Relaxed structures from a DFT study of an N vacancy near the interface of Si3N4 on the polar faces of Al0.25Ga0.75N

They can include metastable forms and reference structures, such as a clean host or a free molecule. Learned potentials proposed many of the starting structures, and made any amorphous part.

A periodic cell (Al40Ga110H42N291Si100, charge +3), relaxed in HSE06:
583
Lattice="11.0371 11.4701 0 -11.9201 11.4701 0 -0.3003 -0.2072 23.7841" pbc="T T T"
H -4.194 10.3 0.014
H 7.239 10.405 0.094
N -1.72 12.648 0.465
N 9.726 12.659 0.476
N -0.411 18.095 0.536
N 6.303 13.196 0.609
N -2.358 4.332 0.707
N -0.058 6.607 0.73
N -2.753 15.863 0.66
N -5.837 16.511 0.74
N 0.745 3.517 0.801
N 2.133 8.922 0.84
N -7.181 11.073 0.77
N -4.94 13.451 0.795
N -8.099 14.191 0.813
N 3.338 14.231 0.847
N 0.29 14.987 0.838
N 5.632 16.457 0.826
N 1.677 20.371 0.842
N -1.348 21.14 0.831
N -3.196 7.35 0.949
N -6.251 8.028 0.926
N 5.25 8.079 0.891
N -0.923 9.663 0.854
N 4.456 11.239 0.927
N -10.299 11.889 0.941
N -3.607 18.828 0.92
N 3.082 5.826 0.965
N -4.016 10.408 1
N 1.21 11.89 0.968
N 2.644 17.28 0.957
N 7.504 10.407 1.069
Ga 8.266 13.89 1.172
Ga -3.189 13.956 1.234
Al 0.406 1.692 1.347
Al -2.237 10.957 1.323
Ga -1.773 19.319 1.346
Ga 2.566 4.101 1.441
Ga -0.55 4.8 1.448
Al 4.751 6.289 1.44
Ga 1.779 7.069 1.41
Ga -1.39 7.872 1.439
Ga 3.921 9.416 1.417
Al 0.834 10.193 1.43
Al 9.284 10.945 1.352
Ga -5.389 11.742 1.412
Ga -8.567 12.369 1.423
Al -0.041 13.14 1.362
Ga 5.167 14.638 1.415
Ga -6.246 14.663 1.384
Ga -0.987 16.339 1.395
Ga -4.09 17.026 1.436
Ga 1.337 18.53 1.377
Al 0.403 21.66 1.421
Ga -3.657 5.553 1.48
Ga -4.513 8.624 1.55
Ga -7.587 9.329 1.498
Ga 2.915 12.391 1.478
Ga 2.089 15.596 1.492
Al 4.296 17.737 1.486
Ga 7.004 8.602 1.558
Ga 6.181 11.621 1.781
N -2.259 10.932 3.238
N 8.275 13.942 3.178
N -3.134 13.983 3.239
N 0.336 1.757 3.263
N -0.539 4.814 3.344
N 0.853 10.077 3.338
N 9.233 10.92 3.26
N -0.091 13.226 3.274
N -6.268 14.796 3.341
N 5.224 14.756 3.348
N -0.964 16.315 3.305
N -1.821 19.307 3.299
N 0.42 21.545 3.325
N 2.562 4.055 3.393
N -3.665 5.533 3.392
N 4.822 6.339 3.361
N 1.721 7.114 3.391
N -1.402 7.842 3.363
N -7.588 9.317 3.42
N 3.9 9.343 3.38
N -5.401 11.672 3.359
N -8.439 12.426 3.369
N 3.044 12.435 3.42
N 2.122 15.529 3.426
N -4.098 17.012 3.356
N 4.369 17.787 3.392
N 1.283 18.581 3.372
N -4.543 8.604 3.457
N 6.953 8.609 3.463
N 6.124 11.668 3.605
Ga -2.301 4.258 3.948
Al 3.038 5.827 3.912
Ga -10.242 11.916 3.91
Ga 1.229 11.919 3.929
Ga -1.834 12.711 3.934
Ga 9.641 12.703 3.933
Ga -4.931 13.482 3.91
Ga -2.724 15.749 3.947
Al 2.584 17.304 3.945
Ga -1.357 21.104 3.947
Ga 0.802 3.508 3.977
Ga -0.047 6.594 4.005
Ga -3.173 7.337 4.01
Al -6.275 8.076 4.021
Al 5.206 8.088 4.006
Al 2.143 8.859 3.989
Ga -0.939 9.654 3.953
Ga -4.038 10.431 3.964
Ga -7.142 11.143 4.023
Ga 6.55 13.506 4.037
Ga -8.024 14.225 3.973
Ga 3.442 14.229 4.017
Ga 0.345 14.989 3.975
Al -5.838 16.528 3.962
Al 5.631 16.516 3.983
Ga -0.479 18.072 3.998
Ga -3.587 18.794 3.986
Al 1.694 20.322 3.999
Ga 7.509 10.381 4.07
Ga 4.306 11.131 4.088
N 2.999 5.837 5.841
N -5.813 16.513 5.846
N -1.395 1.227 5.886
N 0.772 3.535 5.925
N -2.237 4.278 5.896
N -3.158 7.348 5.936
N -6.295 8.121 5.896
N 5.19 8.133 5.891
N -9.32 8.848 5.897
N 2.171 8.851 5.897
N -0.945 9.649 5.899
N -4.063 10.448 5.912
N -10.235 11.926 5.881
N 1.248 11.934 5.898
N -1.828 12.697 5.882
N -4.934 13.425 5.882
N -8.027 14.216 5.915
N 3.453 14.227 5.947
N 0.327 15.015 5.923
N -2.67 15.768 5.894
N 5.652 16.499 5.863
N 2.55 17.313 5.863
N -0.477 18.026 5.945
N -3.585 18.823 5.918
N -1.383 21.117 5.891
N -0.037 6.549 5.953
N 7.438 10.436 5.987
N -7.115 11.123 5.971
N 4.359 11.126 6.024
N 6.544 13.442 5.964
Ga 2.57 4.043 6.508
Al -0.502 4.79 6.521
Ga -3.617 5.54 6.497
Ga 4.776 6.315 6.498
Al 1.722 7.088 6.476
Ga -1.375 7.866 6.531
Ga -4.516 8.643 6.503
Ga 6.977 8.623 6.527
Al -7.591 9.361 6.519
Al 3.894 9.357 6.539
Ga 0.835 10.146 6.538
Ga -2.279 10.922 6.527
Al -5.379 11.681 6.514
Ga -8.471 12.427 6.542
Ga -3.164 13.967 6.499
Ga -6.25 14.725 6.51
Ga 2.116 15.525 6.534
Al -0.944 16.272 6.526
Ga -4.048 17.02 6.494
Ga 4.325 17.787 6.524
Al 1.274 18.565 6.5
Ga -1.807 19.339 6.542
Ga 0.381 1.729 6.553
Ga -2.71 2.494 6.55
Ga -10.644 10.141 6.55
Ga 9.229 10.914 6.572
Al 6.109 11.676 6.554
Ga 3.003 12.442 6.573
Ga -0.068 13.211 6.551
Ga 5.214 14.737 6.577
N -0.491 4.786 8.424
N -3.658 5.536 8.429
N 1.729 7.09 8.375
N -4.543 8.624 8.442
N -7.563 9.322 8.407
N 3.928 9.324 8.434
N -5.385 11.681 8.418
N -3.161 13.973 8.439
N -0.932 16.263 8.421
N -4.091 17.021 8.43
N 1.281 18.565 8.388
N 0.413 1.692 8.524
N -2.718 2.5 8.479
N 2.613 3.998 8.47
N -6.653 6.309 8.483
N 4.832 6.308 8.461
N -1.381 7.902 8.479
N 6.951 8.619 8.464
N -10.634 10.185 8.519
N 0.856 10.191 8.514
N -2.276 10.924 8.473
N 9.22 10.918 8.515
N 6.102 11.69 8.454
N -8.498 12.458 8.498
N 2.985 12.48 8.527
N -0.03 13.176 8.516
N -6.28 14.75 8.467
N 5.188 14.754 8.523
N 2.165 15.479 8.491
N -1.814 19.381 8.48
Ga -2.285 4.309 9.039
Ga -0.038 6.598 9.003
Ga -3.191 7.344 8.99
Al -6.266 8.088 9.025
Al 5.235 8.074 9.02
Ga -7.169 11.126 9.044
Ga -2.722 15.777 9.024
Al -5.808 16.493 9.037
Ga -0.481 18.073 9.032
Ga -3.597 18.821 9.019
Ga -1.389 1.237 9.13
Ga 0.845 3.502 9.114
Al -5.373 5.034 9.07
Ga 3.035 5.801 9.053
Ga -9.328 8.856 9.115
Ga 2.154 8.85 9.08
Ga -0.929 9.707 9.131
Ga -4.055 10.405 9.063
Ga 7.434 10.407 9.091
Ga 4.317 11.148 9.053
Al 1.276 11.941 9.136
Ga -1.836 12.711 9.093
Ga -4.933 13.461 9.066
Ga 6.544 13.471 9.116
Al -8.01 14.208 9.059
Al 3.451 14.235 9.116
Ga 0.395 14.99 9.13
Ga 2.574 17.287 9.096
Al -10.197 11.915 9.153
Ga -1.355 21.161 9.202
N -3.17 7.359 10.899
N -6.276 8.082 10.913
N 5.225 8.069 10.908
N -7.988 14.2 10.945
N -2.726 15.78 10.95
N -5.789 16.461 10.936
N -3.569 18.844 10.928
N -2.278 4.322 10.96
N -5.342 5.002 10.965
N 2.98 5.824 11.012
N -0.005 6.658 10.955
N -4.038 10.398 11.024
N -7.204 11.036 10.985
N 4.274 11.065 10.995
N 1.251 11.948 11.049
N -1.847 12.768 11.037
N -4.864 13.434 11.034
N 3.459 14.242 11.014
N 2.519 17.314 11.043
N -0.463 18.113 10.957
N -1.416 1.308 11.069
N 0.83 3.486 11.12
N -9.306 8.806 11.084
N 2.183 8.797 11.094
N -0.927 9.773 11.139
N 7.434 10.415 11.055
N -10.218 11.913 11.072
N 6.604 13.458 11.091
N 0.374 14.972 11.129
N -1.362 21.226 11.22
Ga -0.503 4.853 11.5
Ga 4.796 6.255 11.543
Ga -1.429 7.931 11.468
Ga -4.511 8.595 11.546
Ga 7.003 8.596 11.547
Al 3.957 9.286 11.508
Ga -0.957 16.339 11.527
Al 0.363 1.683 11.63
Al -2.686 2.6 11.614
Ga -3.613 5.609 11.618
Ga -6.701 6.274 11.553
Al 1.704 7.042 11.585
Al -7.557 9.263 11.597
Ga -5.444 11.624 11.56
Ga 6.035 11.645 11.6
Al -0.091 13.188 11.631
Al -3.129 14.045 11.567
Ga -6.234 14.671 11.586
Ga 5.225 14.704 11.634
Ga -4.054 17.084 11.575
Ga -1.818 19.372 11.615
Ga 2.647 4.007 11.702
Ga 0.911 10.165 11.733
Ga -2.353 11.036 11.726
Ga -8.428 12.42 11.676
Ga 3.032 12.448 11.698
Al 1.222 18.544 11.685
Ga 9.139 11.032 11.765
Ga 2.154 15.535 11.784
Ga -10.537 10.12 11.877
H 0.248 1.381 13.192
H -0.186 12.942 13.211
H -8.163 12.589 13.261
H 3.245 12.575 13.283
N -2.531 3.01 13.427
N -0.669 5.3 13.401
N -6.471 6.107 13.448
N -1.581 7.946 13.362
N -4.529 8.288 13.441
N 6.991 8.285 13.44
N -5.79 11.458 13.392
N 5.655 11.49 13.443
N -2.97 14.407 13.38
N 3.099 4.155 13.54
N -3.376 5.783 13.548
N 4.981 6.112 13.46
N 4.118 8.788 13.5
N -1.139 16.67 13.454
N -3.86 17.232 13.498
N -1.941 19.282 13.511
N -7.441 8.692 13.556
N 0.933 18.626 13.56
N 1.442 7.184 13.677
N 1.534 9.96 13.701
N -6.268 14.565 13.675
N 5.129 14.616 13.75
N 2.496 15.756 13.664
H 4.428 9.738 13.798
N -9.933 9.839 13.83
N -2.877 11.466 13.779
N 8.594 11.485 13.796
H 0.022 4.639 13.858
Si -0.372 6.964 13.925
H -7.233 9.625 13.944
H -5.286 14.777 13.882
H 6.1 14.883 13.947
Si -2.777 16.031 13.928
H -0.475 16.004 13.874
H 0.458 2.626 14.043
Si -2.265 4.613 14.009
Si -3.12 7.445 13.987
Si -6.013 7.62 14.038
Si 5.52 7.61 14.003
Si -3.529 18.871 14.013
Si 2.457 8.603 14.097
Si -0.671 18.305 14.127
Si -7.262 16.049 14.171
Si 4.093 16.139 14.212
H -2.14 10.973 14.328
H 0.002 14.124 14.305
Si 1.92 19.826 14.317
H 9.342 11.013 14.366
Si -6.28 12.783 14.412
Si -4.496 11.164 14.46
Si 6.986 11.212 14.485
Si 5.197 12.846 14.457
Si -3.07 13.181 14.556
Si 8.449 13.214 14.566
N 0.606 3.412 14.687
Si 2.234 3.766 14.927
Si 0.859 10.689 15.037
N 0.098 14.868 15.004
Si -10.627 10.603 15.128
N -4.642 12.827 15.135
Si 1.715 15.391 15.126
N 6.849 12.871 15.152
N -10.396 12.266 15.419
N 1.068 12.328 15.413
Si 1.483 6.732 15.491
N -0.819 10.664 15.52
N -2.732 15.776 15.594
N -1.279 22.146 15.559
N -1.319 1.857 15.698
N -1.939 4.443 15.652
N -0.189 7.079 15.664
N -5.774 7.65 15.748
N 5.684 7.652 15.713
N -2.938 7.86 15.695
N -7.222 11.921 15.724
N -8.552 14.17 15.718
N 2.923 14.237 15.718
N -3.489 19.306 15.732
N -4.853 10.157 15.766
N 6.611 10.195 15.793
N 4.227 11.98 15.78
N -1.832 13.3 15.787
N 2.131 5.274 15.877
N 2.695 7.989 15.857
N -7.082 16.17 15.918
N 4.238 16.348 15.941
N -0.865 18.237 15.881
Si -0.602 3.426 15.976
N -8.671 8.039 16.002
Si -1.318 14.927 16.02
Si -8.866 12.587 16.124
Si -0.093 0.841 16.222
Si -0.557 12.281 16.17
Si 2.583 12.686 16.167
H -2.912 16.555 16.211
Si -4.405 8.569 16.265
Si 7.024 8.6 16.301
N 1.478 16.723 16.27
H -2.199 5.086 16.39
N 1.309 10.046 16.613
Si -1.555 7.518 16.71
Si -7.1 7.947 16.732
Si 4.359 7.855 16.677
Si -6.182 10.846 16.743
Si 5.289 10.896 16.734
N -10.243 9.977 16.759
Si -7.354 14.722 16.846
Si 4.088 14.865 16.828
Si -2.151 19.023 16.77
Si 3.475 5.261 16.877
H 5.977 13.562 16.858
H -5.48 13.5 16.967
Si 0.017 17.207 17.016
Si -0.332 10.158 17.111
Si 2.976 16.902 17.056
N 4.224 9.535 17.172
Si -0.859 21.647 17.157
Si 2.532 9.254 17.329
N 0.226 3.533 17.359
Si -8.985 9.151 17.445
N -7.24 9.586 17.356
N 5.287 13.903 17.537
N -0.871 15.656 17.474
H -4.776 5.953 17.645
N -6.223 13.761 17.623
N -2.1 6.348 17.817
N 3.967 6.593 17.758
N -0.975 8.774 17.767
N -9.168 12.704 17.788
N 2.186 12.833 17.839
H -5.158 17.498 17.768
N -1.686 20.368 17.8
N -0.208 0.259 17.913
N -0.536 11.724 17.872
N 3.449 4.005 18.042
N -4.394 8.737 17.983
N 7.005 8.788 18.037
N -5.032 11.544 18.012
N -2.569 17.87 17.964
N 3.603 18.202 17.951
N 6.347 11.598 18.069
H 1.477 12.179 18.144
N 3.063 15.505 18.063
H -9.727 11.974 18.206
H -3.089 13.512 18.422
N 0.115 18.198 18.449
H -2.278 2.587 18.518
Si -3.651 6.105 18.573
Si -4.059 10.317 18.711
Si -9.319 14.118 18.741
Si -4.018 17.413 18.704
Si 7.298 10.359 18.778
Si 2.208 14.254 18.805
Si -0.16 3.446 18.947
N 2.185 8.87 18.937
Si -1.851 15.295 18.917
Si -5.979 12.643 19.01
Si 5.557 12.922 18.98
N -2.248 13.592 18.989
N -1.567 2.348 19.197
N -9.378 8.813 19.188
N -3.571 15.829 19.199
Si -1.391 17.954 19.238
Si -1.125 0.693 19.347
N -2.422 10.522 19.3
Si -1.533 12.054 19.299
Si -1.462 5.95 19.39
Si 4.323 5.912 19.421
Si -1.296 9.08 19.44
N 8.897 10.656 19.418
N -2.958 4.812 19.505
Si -1.842 20.751 19.498
Si 6.425 8.078 19.56
Si -5.051 8.203 19.551
N 1.159 2.668 19.669
N -0.031 5.135 19.664
Si 3.792 17.824 19.676
N 4.867 7.539 19.847
N -6.967 11.377 19.798
N 0.793 14.471 19.808
Si 1.121 18.719 19.784
N 4.589 11.695 19.903
N -6.448 16.172 19.918
N -1.021 16.419 19.941
N -8.217 13.776 20.012
N -4.049 6.985 20.064
N -1.571 7.551 20.14
N -6.644 7.996 20.106
Si 3.245 8.013 20.082
N 3.284 13.955 20.09
N 4.983 16.521 20.07
N 2.094 17.326 20.117
N -4.459 18.334 20.137
N 6.451 9.715 20.249
N -4.844 9.801 20.151
Si 1.751 10.066 20.19
N 5.986 14.153 20.169
N -2.054 19.224 20.174
N 2.761 6.298 20.265
N 0.057 9.77 20.331
N -5.515 13.798 20.264
Si -4.797 15.371 20.279
Si -4.331 4.278 20.375
N -9.772 11.695 20.396
N -0.488 21.312 20.448
Si -9.764 9.997 20.456
N 1.781 11.767 20.464
Si 0.647 16.114 20.474
Si -8.17 12.187 20.64
Si -7.014 14.704 20.624
Si 4.456 14.99 20.622
Si -6.728 9.753 20.667
Si 3.335 12.418 20.737
Si 1.153 5.825 20.837
Si 1.14 1.497 20.924
Si 4.874 10.312 20.869
H -0.327 10.507 20.933
Si 0.673 13.047 20.92
N 3.287 9.484 21.041
N -0.906 12.32 21.012
H -0.835 22.114 20.99
N -0.46 0.842 21.093
Si -2.833 7.397 21.312
H 0.257 8.087 21.308
Si -3.246 18.848 21.327
H -0.324 19.676 21.342
N 0.224 18.817 21.398
N -8.339 9.837 21.56
N 0.612 7.247 21.738
Si -4.221 10.11 21.751
Si 7.365 10.187 21.767
N 8.011 11.83 21.928
N -3.54 11.754 21.971
H 7.197 12.436 21.974
N -4.57 15.718 22.005
N -4.179 4.345 22.123
H -4.357 12.35 22.134
N -3.243 8.783 22.159
N 8.202 8.793 22.155
N -5.943 10.154 22.25
N 0.309 16.291 22.187
N -2.405 17.496 22.22
N 1.685 2.335 22.345
N 0.718 4.949 22.297
N -2.019 6.004 22.276
H 5.498 6.091 22.306
N -7.854 12.398 22.317
N -7.384 15.083 22.256
N 4.054 15.213 22.296
Si -1.605 1.283 22.372
N -1.363 3.055 22.379
N 5.7 10.649 22.36
N 3.697 12.549 22.403
Si -2.105 12.691 22.383
N 1.216 13.781 22.391
N -1.811 14.474 22.363
H -5.986 6.212 22.502
Si -0.63 17.705 22.502
Si -2.555 4.375 22.729
Si -2.971 15.85 22.673
Si 0.398 3.397 22.836
Si -0.336 6.253 22.766
Si -7.433 10.817 22.809
Si -6.141 16.186 22.773
Si -8.505 13.875 22.874
Si 2.923 14.013 22.912
Si -0.102 14.816 22.901
Si 5.303 16.275 22.866
Si 4.911 11.828 23.344
H 1.847 8.67 23.604
H -1.288 9.403 23.618
H 1.454 20.153 23.606
H -1.691 20.924 23.593
H -3.514 7.279 23.722
H -6.529 7.865 23.691
H 4.996 7.877 23.657
H -3.96 18.76 23.697
